Relaxed structures from a DFT study of ZrC (Fm-3m)

They can include metastable forms and reference structures, such as a clean host or a free molecule. Learned potentials proposed many of the starting structures, and made any amorphous part.

A crystal (1 C and 1 Zr atoms), relaxed in rev-vdW-DF2:
2
Lattice="0 2.348 2.348 2.348 0 2.348 2.348 2.348 0" pbc="T T T"
Zr 0 0 0
C 2.348 2.348 2.348
